Relaxed structures from a DFT study of one Ne atom in organosilicate glass (SiCOH) with two methyl groups to three Si (modelled as Si27C18O45H54)

They can include metastable forms, forms that only their symmetry keeps from distorting, and reference structures, such as a clean host or a free molecule. Many lattices were held, and may come from another functional. Learned potentials proposed many of the starting structures, and made any amorphous part.

A cell of the film with one added Ne (18 C, 54 H, 1 Ne, 45 O and 27 Si atoms), relaxed in r2SCAN+rVV10:
145
Lattice="12.1381 -0.1756 0.0355 -0.1779 12.2876 0.3125 0.0369 0.3095 12.2571" pbc="T T T"
O 1.1 7.332 0.225
H 10.81 5.149 0.329
H 3.916 9.592 0.491
C 4.403 10.574 0.453
O 1.925 11.867 0.618
H 9.226 3.112 0.728
C 9.818 2.212 0.914
H 5.404 10.48 0.883
O 4.179 1.021 0.988
Si 10.674 9.331 0.991
H 9.13 1.391 1.14
O 7.104 4.564 1.088
Si 5.583 1.766 1.225
O 4.593 6.758 1.212
C 11.321 5.202 1.295
H 8.285 8.964 1.319
O 11.754 10.53 1.252
H 8.659 10.693 1.29
Si 3.365 11.806 1.339
H 11.978 4.331 1.366
Si 0.124 6.935 1.472
C 9.01 9.718 1.642
O 6.7 0.679 1.702
O 11.215 7.985 1.707
H 10.421 2.394 1.809
H 10.559 5.126 2.078
O 5.492 2.932 2.358
Si 6.541 4.178 2.587
H 8.995 9.737 2.734
O 1.042 6.783 2.801
Si 4.919 6.761 2.787
O 3.179 11.454 2.913
O 5.842 8.049 3.133
O 6.47 10.592 3.107
O 5.716 5.426 3.207
O 8.614 -0.004 3.366
H 8.433 2.836 3.441
O 2.179 9.084 3.388
Si 6.857 12.147 3.367
H 11.453 11.975 3.482
O 3.55 6.826 3.637
C 7.92 3.762 3.718
H 8.655 4.575 3.722
Si 2.093 7.51 3.776
H 0.731 1.391 3.973
Si 5.904 9.385 4.03
Si 2.986 10.327 4.043
H 10.983 10.364 4.006
O 6.162 0.411 4.296
H 2.323 2.105 4.255
H 0.88 3.124 4.335
C 11.075 11.405 4.335
H 10.902 5.938 4.374
C 1.273 2.127 4.569
O 4.428 9.782 4.561
H 7.546 3.652 4.739
H 10.784 7.668 4.719
Si 9.457 12.017 4.935
H 11.827 11.421 5.13
C 10.903 6.68 5.178
O 1.597 7.365 5.299
O 6.869 9.177 5.307
O 2.215 10.924 5.321
O 9.727 1.139 5.43
H 10.031 6.496 5.814
Si 5.835 0.331 5.897
O 8.814 10.871 5.897
H 10.1 4.121 5.987
O 4.243 0.182 6.083
Si 0.322 6.776 6.123
H 7.404 2.129 6.276
Si 1.16 1.833 6.386
H 5.738 2.689 6.536
O 0.676 5.236 6.522
Si 7.486 10.145 6.48
C 6.436 1.862 6.702
Si 2.717 11.619 6.72
O 1.758 0.394 6.843
Si 10.181 1.831 6.837
O 6.384 11.294 6.836
C 9.738 3.615 6.886
H 3.811 5.481 6.896
O 11.782 1.683 6.996
H 8.665 3.795 6.98
O 2.008 3.015 7.124
O 0.184 7.689 7.453
Si 1.67 4.527 7.61
H 8.581 8.313 7.602
H 10.242 4.071 7.746
H 3.796 9.672 7.72
H 6.572 1.723 7.776
C 3.23 5.484 7.824
C 7.891 9.1 7.924
O 9.433 1.034 8.038
C 2.996 10.358 8.021
H 3.017 6.525 8.088
H 2.089 9.773 8.192
H 6.988 8.623 8.312
H 3.852 5.059 8.62
H 8.37 9.662 8.73
O 0.804 4.442 8.987
H 9.682 6.948 9.029
H 3.279 10.824 8.971
Si 12.014 7.738 9.056
Ne 5.175 2.939 9.248
O 11.753 9.338 9.243
Si 9.388 0.362 9.507
H 6.941 11.734 9.531
H 7.315 4.323 9.58
H 10.788 5.676 9.582
C 10.572 6.748 9.635
O 1.221 7.523 9.846
O 10.062 11.261 9.768
H 2.128 1.829 10.11
H 6.299 7.669 10.13
H 7.099 0.938 10.184
C 7.47 12.297 10.307
Si 11.222 10.332 10.387
H 3.285 3.13 10.461
Si 1.02 3.992 10.534
H 8.201 5.52 10.532
O 10.066 1.367 10.582
C 7.779 4.511 10.554
C 2.312 2.711 10.733
H 8.606 3.804 10.67
H 10.327 7.004 10.671
O 0.28 11.439 10.956
O 11.705 3.348 11.133
Si 1.807 6.898 11.209
O 3.401 7.133 11.17
C 6.136 7.911 11.185
H 7.444 11.71 11.233
H 5.873 8.971 11.255
O 1.467 5.327 11.354
O 5.215 5.258 11.591
O 10.627 9.443 11.62
H 7.086 7.762 11.711
H 4.537 11.165 11.655
Si 10.933 2.063 11.759
H 2.383 2.39 11.775
Si 6.543 4.357 11.901
Si 4.824 6.822 11.874
O 6.099 2.789 12.1
O 12.06 1.02 12.295
Si 0.425 12.031 12.471

A cell of the film (18 C, 54 H, 45 O and 27 Si atoms), relaxed in r2SCAN+rVV10:
144
Lattice="12.1381 -0.1756 0.0355 -0.1779 12.2876 0.3125 0.0369 0.3095 12.2571" pbc="T T T"
H 10.821 5.142 0.293
C 4.45 10.595 0.525
H 9.29 3.139 0.637
H 3.993 9.599 0.573
O 1.942 11.819 0.625
C 9.852 2.221 0.819
O 4.14 1.037 1.042
H 9.136 1.41 0.992
Si 10.671 9.322 0.99
H 5.451 10.537 0.959
O 7.112 4.549 1.099
O 4.638 6.8 1.226
Si 5.535 1.8 1.272
H 11.997 4.315 1.311
C 11.338 5.184 1.255
H 8.293 8.909 1.345
O 11.738 10.534 1.251
H 8.636 10.646 1.334
Si 0.144 6.915 1.435
Si 3.364 11.806 1.383
H 10.419 2.359 1.746
O 11.244 7.972 1.673
C 9.008 9.673 1.67
O 6.663 0.739 1.779
H 10.582 5.097 2.043
O 5.433 2.991 2.376
Si 6.537 4.191 2.603
O 1.067 6.754 2.761
Si 4.951 6.8 2.803
H 9.003 9.681 2.763
O 3.146 11.465 2.956
O 5.772 5.479 3.222
O 5.846 8.104 3.166
O 6.428 10.669 3.212
O 8.653 0.007 3.324
H 8.47 2.851 3.325
O 2.174 9.068 3.343
Si 6.874 12.214 3.434
H 11.477 11.846 3.521
O 3.568 6.829 3.634
C 7.893 3.689 3.726
Si 2.1 7.496 3.745
H 0.594 1.416 3.942
H 8.578 4.526 3.899
H 2.223 2.077 4.143
Si 5.871 9.425 4.09
Si 2.939 10.307 4.053
H 10.932 10.28 4.1
H 0.819 3.144 4.279
O 6.307 0.539 4.421
H 10.884 5.972 4.353
C 11.058 11.33 4.388
C 1.19 2.137 4.505
O 4.376 9.774 4.596
H 7.492 3.378 4.695
H 10.779 7.699 4.713
Si 9.452 12.026 4.928
C 10.893 6.707 5.164
H 11.795 11.35 5.197
O 1.59 7.367 5.264
O 2.124 10.851 5.329
O 9.76 1.165 5.384
O 6.815 9.209 5.38
H 10.022 6.525 5.801
O 4.191 0.133 5.921
O 8.735 10.944 5.909
Si 5.786 0.361 5.962
H 10.123 4.159 6.014
Si 0.317 6.789 6.099
Si 1.14 1.862 6.326
H 5.713 2.749 6.487
O 0.664 5.245 6.489
Si 7.441 10.196 6.534
H 3.793 5.535 6.744
Si 2.67 11.615 6.675
O 1.731 0.42 6.779
Si 10.178 1.854 6.802
H 8.603 3.778 6.843
C 9.685 3.623 6.859
O 6.324 11.324 6.918
O 11.781 1.748 6.984
C 6.144 1.86 6.96
O 2.028 3.033 7.034
H 7.216 2.009 7.104
O 0.196 7.694 7.436
Si 1.699 4.54 7.54
H 8.704 8.47 7.644
C 3.267 5.494 7.705
H 3.706 9.672 7.733
H 10.087 4.07 7.776
H 5.685 1.757 7.949
O 9.437 1.022 7.985
H 3.072 6.521 8.03
C 7.909 9.153 7.961
C 2.982 10.434 8.042
H 7.054 8.553 8.284
H 2.057 9.933 8.338
H 3.935 5.03 8.44
H 8.282 9.73 8.811
O 0.882 4.453 8.946
H 3.378 10.949 8.923
H 9.733 6.896 9.021
Si 12.051 7.718 9.048
O 11.772 9.312 9.257
Si 9.451 0.386 9.473
H 7.227 4.221 9.592
H 10.85 5.645 9.6
C 10.621 6.715 9.636
H 6.98 11.801 9.604
O 10.102 11.271 9.736
O 1.275 7.501 9.81
H 2.122 1.779 10.015
H 7.201 1.025 10.219
H 3.371 3.029 10.163
H 6.366 7.714 10.158
Si 11.232 10.323 10.383
C 7.548 12.368 10.35
O 10.2 1.413 10.478
Si 1.147 3.984 10.48
C 7.732 4.445 10.539
H 8.165 5.447 10.457
C 2.424 2.669 10.58
H 8.552 3.729 10.653
H 10.366 6.986 10.666
O 0.3 11.41 10.96
O 11.847 3.353 11.127
Si 1.877 6.897 11.178
O 3.459 7.21 11.174
C 6.211 7.929 11.219
O 1.629 5.305 11.303
H 5.98 8.993 11.321
H 7.54 11.803 11.289
H 2.613 2.373 11.615
O 5.224 5.29 11.61
O 10.601 9.459 11.617
Si 11.024 2.079 11.704
H 7.157 7.737 11.738
H 4.577 11.174 11.724
Si 6.526 4.351 11.918
Si 4.87 6.864 11.889
O 6.045 2.797 12.131
O 12.11 1.015 12.277
O 1.151 7.607 12.438
Si 0.442 12.011 12.471

A cell of the film with one added Ne (18 C, 54 H, 1 Ne, 45 O and 27 Si atoms), relaxed in r2SCAN+rVV10:
145
Lattice="12.2926 -0.1886 -0.4651 -0.1906 12.2777 -0.1508 -0.4662 -0.141 12.1896" pbc="T T T"
O 9.943 8.091 -0.473
Si 6.264 10.088 -0.369
Ne 6.554 6.257 -0.248
C 3.08 7.04 -0.187
O 11.067 10.456 -0.236
O 5.147 8.953 -0.136
O 10.474 2.602 -0.013
Si 2.155 11.35 -0.037
Si 5.018 0.528 0.05
H 9.052 5.222 0.111
H 2.067 6.816 0.161
O 0.801 2.471 0.304
H 3.754 6.301 0.261
Si 3.603 8.728 0.304
H 8.754 12.108 0.328
H 10.788 5.325 0.39
O 3.553 0.063 0.555
O 5.449 3.656 0.611
Si 11.794 2.085 0.791
O 7.955 2.732 0.765
C 9.812 5.596 0.804
Si 11.842 11.224 0.95
Si 9.646 7.403 0.972
O 7.146 10.237 0.984
O 11.623 0.499 1.102
O 1.145 11.233 1.214
O 5.862 1.161 1.29
Si 6.479 2.677 1.412
O 8.14 7.822 1.451
H 9.684 5.066 1.75
O 3.438 8.978 1.891
O 10.683 8.045 2.079
Si 7.66 9.218 2.133
C 12.011 2.996 2.374
O 11.46 10.58 2.381
H -0.128 4.256 2.677
H 7.418 0.114 2.944
H 1.882 6.433 2.894
H 0.743 7.791 2.925
O 8.962 9.857 2.871
H 2.562 0.48 3.026
H 11.132 2.875 3.015
O 6.574 3.118 2.951
Si 10.527 9.4 2.993
H 3.542 3.408 3.067
O 6.483 8.983 3.191
H 0.588 2.796 3.379
C 1.623 7.363 3.414
Si 3.067 8.5 3.397
H 4.144 5.018 3.507
H 8.999 4.48 3.761
C 4.018 3.99 3.865
C 7.642 0.193 4.011
O 4.344 7.677 3.99
C 2.332 0.365 4.088
H 1.265 0.138 4.188
H 8.274 1.075 4.164
H 8.03 11.591 4.151
Si 5.656 3.275 4.303
O 6.753 6.645 4.349
O 2.78 9.832 4.279
H 9.724 5.957 4.421
H 1.345 7.095 4.439
Si 5.89 8.021 4.362
O 4.761 11.574 4.383
H 2.533 1.317 4.593
H 3.34 4.011 4.723
C 9.115 5.081 4.668
C 11.009 9.128 4.743
Si 3.179 11.347 4.724
Si 6.122 0.317 5.028
O 5.49 1.822 5.002
H 10.438 8.315 5.203
O 6.492 4.218 5.328
Si 7.45 5.533 5.31
H -0.217 9.083 5.285
H 10.822 10.039 5.322
H 9.665 4.478 5.399
C 5.949 8.856 5.987
H 5.322 9.749 5.958
H 6.962 9.164 6.256
O 2.98 11.457 6.332
O 6.518 -0.04 6.564
H 8.417 2.211 6.64
H 4.446 5.186 6.67
O 7.54 6.132 6.809
H 5.58 8.202 6.783
H 11.911 0.397 7.278
H 3.545 3.826 7.368
C 8.852 2.216 7.645
C 4.041 4.775 7.598
H 9.512 3.086 7.724
H 3.219 8.682 7.72
H 9.464 1.315 7.753
Si 3.177 11.121 7.901
H 3.284 5.471 7.979
H 1.566 9.266 7.953
Si 6.212 11.828 7.963
H -0.485 11.183 8.145
C 2.607 9.408 8.266
O 7.307 10.682 8.295
O 4.741 11.273 8.309
O 6.417 3.385 8.437
Si 7.576 6.471 8.396
H 9.945 5.87 8.47
C -0.321 -0.052 8.631
O 7.594 8.082 8.558
H 11.052 -0.113 8.748
O 2.534 -0.044 8.893
Si 7.499 2.274 8.897
Si 5.356 4.536 8.859
O 6.745 0.84 9.024
C 9.093 5.747 9.147
O 6.199 5.916 9.076
H 11.416 7.701 9.321
H 2.674 9.185 9.335
Si 7.696 9.496 9.315
H 8.978 4.683 9.363
Si 1.159 0.352 9.647
H 0.622 4.944 9.762
O 9.222 9.738 9.798
H 11.418 3.979 9.85
O 1.205 1.934 10.011
H -0.013 9.427 9.996
H 9.337 6.242 10.091
C 11.725 8.455 10.053
O 4.652 4.11 10.259
O 8.076 2.665 10.377
C 0.131 4.475 10.621
O 6.708 9.498 10.585
H 2.644 6.758 10.918
Si 10.246 9.131 10.905
O 0.875 11.786 10.889
H 9.201 -0.205 11.058
O 4.396 1.581 11.139
H 7.45 -0.108 11.234
Si 1.074 3.015 11.221
H 0.124 8.168 11.219
Si 4.141 3.172 11.448
H 0.02 5.235 11.4
O 5.118 11.381 11.479
C 8.397 0.175 11.693
O 2.571 3.436 11.709
Si 8.491 1.995 11.807
O 2.257 9.749 11.753

A cell of the film with one added Ne (18 C, 54 H, 1 Ne, 45 O and 27 Si atoms), relaxed in r2SCAN+rVV10:
145
Lattice="12.2926 -0.1886 -0.4651 -0.1906 12.2777 -0.1508 -0.4662 -0.141 12.1896" pbc="T T T"
O 5.129 8.929 -0.176
O 11.08 10.467 -0.236
Si 5.023 0.523 0.047
O 10.479 2.592 -0.014
Si 2.155 11.367 -0.023
H 9.022 5.237 0.065
H 1.982 6.882 0.126
H 3.641 6.279 0.173
O 0.804 2.444 0.292
Si 3.589 8.721 0.288
H 8.745 12.102 0.338
H 10.759 5.302 0.359
O 3.556 0.076 0.567
O 5.449 3.638 0.629
Si 11.801 2.082 0.79
O 7.964 2.731 0.773
C 9.786 5.591 0.766
Si 9.643 7.4 0.941
O 7.105 10.227 0.98
Si 11.845 11.227 0.962
O 11.621 0.502 1.131
O 1.149 11.249 1.232
O 5.884 1.142 1.283
Si 6.488 2.662 1.419
O 8.131 7.822 1.4
Ne 5.686 6.33 1.59
H 9.638 5.06 1.709
O 3.463 8.941 1.882
O 10.67 8.028 2.065
Si 7.647 9.203 2.111
C 12.035 3.026 2.352
O 11.457 10.562 2.382
H -0.119 4.283 2.626
O 8.951 9.846 2.839
H 7.409 0.087 2.945
H 1.893 6.425 2.87
H 0.748 7.777 2.917
H 2.558 0.5 3.046
H 11.168 2.912 3.012
O 6.579 3.099 2.96
Si 10.513 9.383 2.979
H 3.543 3.423 3.087
O 6.488 8.948 3.183
H 0.626 2.848 3.35
C 1.63 7.348 3.4
Si 3.07 8.491 3.392
H 4.156 5.026 3.54
H 9.004 4.501 3.778
C 4.029 3.995 3.886
C 7.633 0.169 4.012
O 4.339 7.686 4.023
C 2.329 0.374 4.107
H 1.261 0.152 4.205
H 8.272 1.047 4.161
O 2.761 9.835 4.248
H 8.014 11.564 4.155
Si 5.663 3.264 4.312
O 6.741 6.628 4.379
H 1.355 7.067 4.422
Si 5.893 8.013 4.374
O 4.752 11.561 4.387
H 9.722 5.973 4.457
H 2.536 1.319 4.622
C 9.118 5.091 4.694
C 10.979 9.105 4.733
Si 3.168 11.338 4.723
H 3.359 4.009 4.751
Si 6.115 0.304 5.029
O 5.484 1.809 5.003
H 10.402 8.294 5.187
O 6.507 4.194 5.341
Si 7.447 5.521 5.338
H -0.248 9.056 5.281
H 10.792 10.016 5.312
H 9.672 4.48 5.415
C 5.977 8.866 5.988
H 5.354 9.762 5.959
H 6.994 9.17 6.245
O 2.97 11.423 6.333
O 6.513 -0.046 6.565
H 8.403 2.204 6.643
H 4.492 5.248 6.711
O 7.517 6.112 6.841
H 5.614 8.221 6.793
H 11.899 0.407 7.294
H 3.551 3.919 7.412
C 8.842 2.207 7.646
C 4.078 4.851 7.641
H 9.51 3.071 7.72
H 3.24 8.663 7.73
H 11.799 11.001 7.683
H 9.448 1.301 7.752
Si 3.174 11.1 7.904
H 3.345 5.57 8.025
H 1.581 9.229 7.967
Si 6.206 11.827 7.964
C 2.621 9.383 8.277
O 7.303 10.682 8.296
O 4.737 11.266 8.309
H 9.984 5.878 8.428
Si 7.609 6.469 8.422
O 6.417 3.392 8.453
C -0.328 -0.048 8.642
O 7.628 8.083 8.564
H 11.049 -0.113 8.765
O 2.525 -0.068 8.893
Si 7.495 2.272 8.903
Si 5.385 4.56 8.901
O 6.734 0.84 9.025
C 9.15 5.75 9.127
O 6.261 5.914 9.158
H 9.04 4.683 9.335
H 11.417 7.748 9.281
H 2.694 9.163 9.346
Si 7.703 9.501 9.316
Si 1.159 0.349 9.651
H 0.625 4.946 9.778
O 9.223 9.767 9.805
H 11.423 3.965 9.851
O 1.223 1.934 10.001
C 11.732 8.492 10.02
H -0.017 9.474 9.967
H 9.418 6.236 10.068
O 4.665 4.119 10.288
O 8.079 2.657 10.382
C 0.133 4.465 10.629
O 6.708 9.492 10.581
H 2.531 6.82 10.865
Si 10.259 9.151 10.895
O 0.874 11.801 10.902
H 9.195 -0.215 11.069
O 4.402 1.579 11.139
H 7.445 -0.112 11.242
Si 1.081 3.005 11.22
H 0.141 8.2 11.171
H 0.013 5.216 11.415
Si 4.146 3.167 11.461
O 5.098 11.367 11.464
C 8.391 0.169 11.703
O 2.575 3.431 11.715
O 9.503 7.954 11.696
Si 8.494 1.988 11.812
O 2.252 9.766 11.767
Si 5.778 9.932 11.805
C 2.533 6.924 11.955

A cell of the film with one added Ne (18 C, 54 H, 1 Ne, 45 O and 27 Si atoms), relaxed in r2SCAN+rVV10:
145
Lattice="12.2926 -0.1886 -0.4651 -0.1906 12.2777 -0.1508 -0.4662 -0.141 12.1896" pbc="T T T"
C 3.074 7.045 -0.185
O 5.142 8.954 -0.16
O 11.073 10.46 -0.238
O 10.488 2.58 -0.018
Si 2.154 11.355 -0.026
Si 5.018 0.533 0.055
H 8.996 5.23 0.052
H 3.764 6.307 0.241
H 2.072 6.812 0.185
O 0.815 2.433 0.323
H 10.734 5.294 0.338
Si 3.604 8.731 0.303
H 8.756 12.09 0.316
O 3.553 0.068 0.564
O 5.478 3.663 0.619
Si 11.8 2.069 0.805
O 7.974 2.712 0.771
C 9.763 5.581 0.751
Si 9.622 7.389 0.937
O 7.13 10.239 0.98
Si 11.841 11.213 0.963
O 11.618 0.488 1.145
O 1.146 11.238 1.227
O 5.865 1.161 1.295
Si 6.497 2.671 1.417
O 8.112 7.813 1.403
H 9.619 5.047 1.692
O 3.462 8.978 1.893
O 10.656 8.007 2.061
Si 7.644 9.201 2.112
C 12.009 3.017 2.367
O 11.457 10.536 2.378
H -0.138 4.273 2.636
H 7.397 0.081 2.936
H 1.888 6.438 2.858
H 0.745 7.793 2.894
O 8.949 9.826 2.855
H 2.554 0.491 3.04
H 11.129 2.911 3.011
O 6.595 3.11 2.958
Si 10.512 9.361 2.98
H 3.552 3.412 3.064
O 6.472 8.954 3.172
H 0.588 2.839 3.384
C 1.622 7.362 3.385
Si 3.064 8.502 3.394
H 4.165 5.02 3.497
H 9 4.505 3.779
C 4.034 3.994 3.858
C 7.626 0.168 4.002
O 4.331 7.683 4.013
C 2.321 0.371 4.102
H 8.263 1.048 4.144
H 8.012 11.566 4.146
H 1.254 0.145 4.198
Si 5.665 3.268 4.302
O 2.757 9.835 4.27
O 6.735 6.632 4.365
H 1.336 7.081 4.404
Si 5.884 8.016 4.364
O 4.746 11.565 4.388
H 9.715 5.979 4.455
Ne 10.968 0.559 4.623
H 2.524 1.319 4.612
H 3.357 4.024 4.718
C 9.111 5.097 4.694
C 10.989 9.079 4.73
Si 3.163 11.343 4.728
Si 6.112 0.307 5.023
O 5.486 1.814 4.992
H 10.415 8.267 5.186
O 6.499 4.201 5.338
Si 7.438 5.529 5.331
H -0.238 9.031 5.272
H 10.804 9.989 5.311
H 9.664 4.489 5.417
C 5.971 8.868 5.979
H 5.35 9.766 5.95
H 6.989 9.17 6.234
O 2.967 11.443 6.337
O 6.514 -0.038 6.56
H 8.39 2.221 6.634
H 4.494 5.247 6.699
O 7.503 6.123 6.833
H 5.607 8.225 6.785
H 11.915 0.45 7.304
H 3.557 3.908 7.388
C 8.836 2.215 7.635
C 4.075 4.844 7.625
H 9.44 1.308 7.73
H 9.506 3.078 7.712
H 3.229 8.673 7.724
H 11.797 11.038 7.679
Si 3.176 11.11 7.906
H 3.333 5.556 8.004
H 1.574 9.248 7.966
Si 6.21 11.829 7.959
C 2.616 9.395 8.274
O 7.311 10.687 8.286
O 4.742 11.267 8.305
H 9.971 5.887 8.421
Si 7.594 6.474 8.416
O 6.412 3.393 8.46
C -0.319 -0.013 8.646
O 7.611 8.087 8.563
H 11.06 -0.073 8.771
O 2.536 -0.056 8.901
Si 7.495 2.275 8.901
Si 5.373 4.56 8.895
O 6.738 0.842 9.022
C 9.136 5.755 9.119
O 6.246 5.916 9.151
H 9.029 4.687 9.325
H 11.425 7.717 9.308
H 2.689 9.17 9.342
Si 7.704 9.506 9.311
Si 1.17 0.36 9.661
H 0.625 4.946 9.818
O 9.229 9.757 9.793
H 11.425 3.96 9.89
O 1.243 1.94 10.033
C 11.733 8.467 10.045
H -0.003 9.441 9.994
H 9.402 6.239 10.062
O 4.641 4.125 10.277
O 8.088 2.657 10.377
O 6.713 9.512 10.579
C 0.133 4.462 10.668
H 2.613 6.77 10.918
Si 10.252 9.141 10.896
O 0.874 11.79 10.899
H 9.207 -0.218 11.048
O 4.396 1.591 11.15
H 7.456 -0.116 11.22
H 0.128 8.176 11.211
Si 1.091 3.005 11.255
Si 4.148 3.182 11.469
H 0.012 5.212 11.456
O 5.113 11.388 11.474
C 8.403 0.162 11.684
O 9.477 7.954 11.695
Si 8.503 1.98 11.805
O 2.58 3.441 11.755
O 2.252 9.754 11.764
Si 5.792 9.953 11.81

A cell of the film with one added Ne (18 C, 54 H, 1 Ne, 45 O and 27 Si atoms), relaxed in r2SCAN+rVV10:
145
Lattice="12.2926 -0.1886 -0.4651 -0.1906 12.2777 -0.1508 -0.4662 -0.141 12.1896" pbc="T T T"
O 9.991 8.073 -0.411
Si 6.28 10.082 -0.2
O 11.014 10.495 -0.244
O 10.468 2.605 -0.104
Si 2.224 11.355 -0.088
Si 5.061 0.512 0.119
O 0.773 2.365 0.135
Si 3.592 8.605 0.199
H 8.778 12.085 0.246
H 8.921 5.252 0.309
O 5.153 9.045 0.295
H 10.682 5.269 0.364
O 3.599 0.036 0.618
O 5.492 3.646 0.646
Si 11.8 2.091 0.685
O 7.989 2.707 0.775
C 9.784 5.595 0.892
Si 11.841 11.26 0.908
Ne 0.606 6.845 1.031
Si 9.695 7.41 1.047
O 11.598 0.53 1.097
O 7.286 10.296 1.054
O 1.126 11.297 1.082
O 5.898 1.155 1.356
Si 6.524 2.669 1.449
O 8.2 7.862 1.535
O 3.009 8.299 1.673
H 9.747 5.085 1.857
O 10.757 8.047 2.135
C 12.115 3.088 2.197
Si 7.764 9.272 2.218
O 11.551 10.593 2.349
H 0.027 4.325 2.424
H 11.255 3.059 2.875
O 9.079 9.888 2.946
H 7.571 0.165 3.034
H 2.598 0.567 2.98
O 6.634 3.114 2.986
Si 10.644 9.427 3.021
H 3.566 3.267 3.081
H 0.69 2.875 3.198
Si 3.043 8.314 3.296
O 6.592 9.073 3.289
H 4.133 4.911 3.422
H 0.689 7.597 3.578
H 1.821 6.241 3.657
C 4.03 3.904 3.842
O 4.441 7.636 3.777
O 2.937 9.849 3.815
H 9.039 4.446 3.873
C 2.383 0.35 4.03
C 1.668 7.285 3.952
H 1.323 0.093 4.121
C 7.745 0.213 4.112
H 8.122 11.603 4.249
H 8.367 1.091 4.319
Si 5.685 3.26 4.321
Si 5.914 8.028 4.335
O 4.837 11.602 4.288
O 6.833 6.687 4.36
H 9.759 5.923 4.538
Si 3.257 11.275 4.521
H 2.571 1.255 4.62
H 3.353 3.959 4.7
C 9.13 5.06 4.776
C 11.178 9.21 4.765
H 1.65 7.318 5.047
Si 6.173 0.303 5.052
O 5.569 1.821 5.058
H 10.712 8.336 5.23
O 6.457 4.265 5.333
Si 7.449 5.553 5.346
H -0.028 9.293 5.3
H 10.887 10.094 5.343
H 9.642 4.461 5.536
C 5.775 8.776 6.001
H 5.11 9.642 5.975
O 3.003 11.127 6.12
H 6.746 9.107 6.377
O 6.468 -0.135 6.591
H 8.318 2.248 6.628
H 4.353 5.169 6.709
H 5.374 8.055 6.721
O 7.482 6.139 6.852
H 3.439 3.837 7.446
H 11.619 0.545 7.483
C 8.746 2.129 7.629
H 9.246 1.157 7.67
C 3.958 4.78 7.652
Si 3.038 11.057 7.733
H 9.505 2.907 7.767
H 3.135 8.618 7.919
H 1.46 9.188 7.878
H 3.223 5.494 8.04
H 11.352 11.199 8.034
Si 6.058 11.813 8
C 2.457 9.399 8.282
O 4.547 11.327 8.276
C 11.752 -0.027 8.406
O 6.362 3.399 8.407
Si 7.508 6.466 8.438
O 2.272 -0.036 8.459
H 9.892 5.94 8.536
O 7.093 10.654 8.45
O 7.493 8.076 8.599
Si 7.401 2.254 8.884
Si 5.299 4.526 8.883
O 6.588 0.852 9.022
H 11.001 0.312 9.128
O 6.135 5.906 9.123
C 9.031 5.754 9.188
H 8.946 4.675 9.339
H 11.376 7.731 9.332
H 2.402 9.329 9.371
Si 7.548 9.454 9.42
Si 1.155 0.4 9.545
H 0.735 4.926 9.704
H 11.514 3.965 9.753
O 1.401 1.962 9.928
H -0.187 9.536 9.875
O 9.075 9.721 9.885
C 11.653 8.55 10.005
H 9.242 6.201 10.164
O 4.641 4.065 10.291
O 7.991 2.656 10.356
H 3.543 7.158 10.37
C 0.22 4.459 10.55
O 6.58 9.347 10.709
O 1.117 11.776 10.739
Si 10.182 9.149 10.925
H 9.202 -0.182 10.972
H 1.927 6.802 11.011
H 7.453 -0.119 11.168
O 4.424 1.552 11.199
Si 1.144 2.992 11.163
H 0.129 8.37 11.155
H 0.09 5.216 11.329
C 2.965 7.007 11.287
Si 4.162 3.144 11.502
C 8.4 0.172 11.625
O 5.17 11.366 11.555
Si 8.475 1.989 11.767
O 2.594 3.405 11.788
H 3.363 6.117 11.785
O 2.31 9.735 11.774
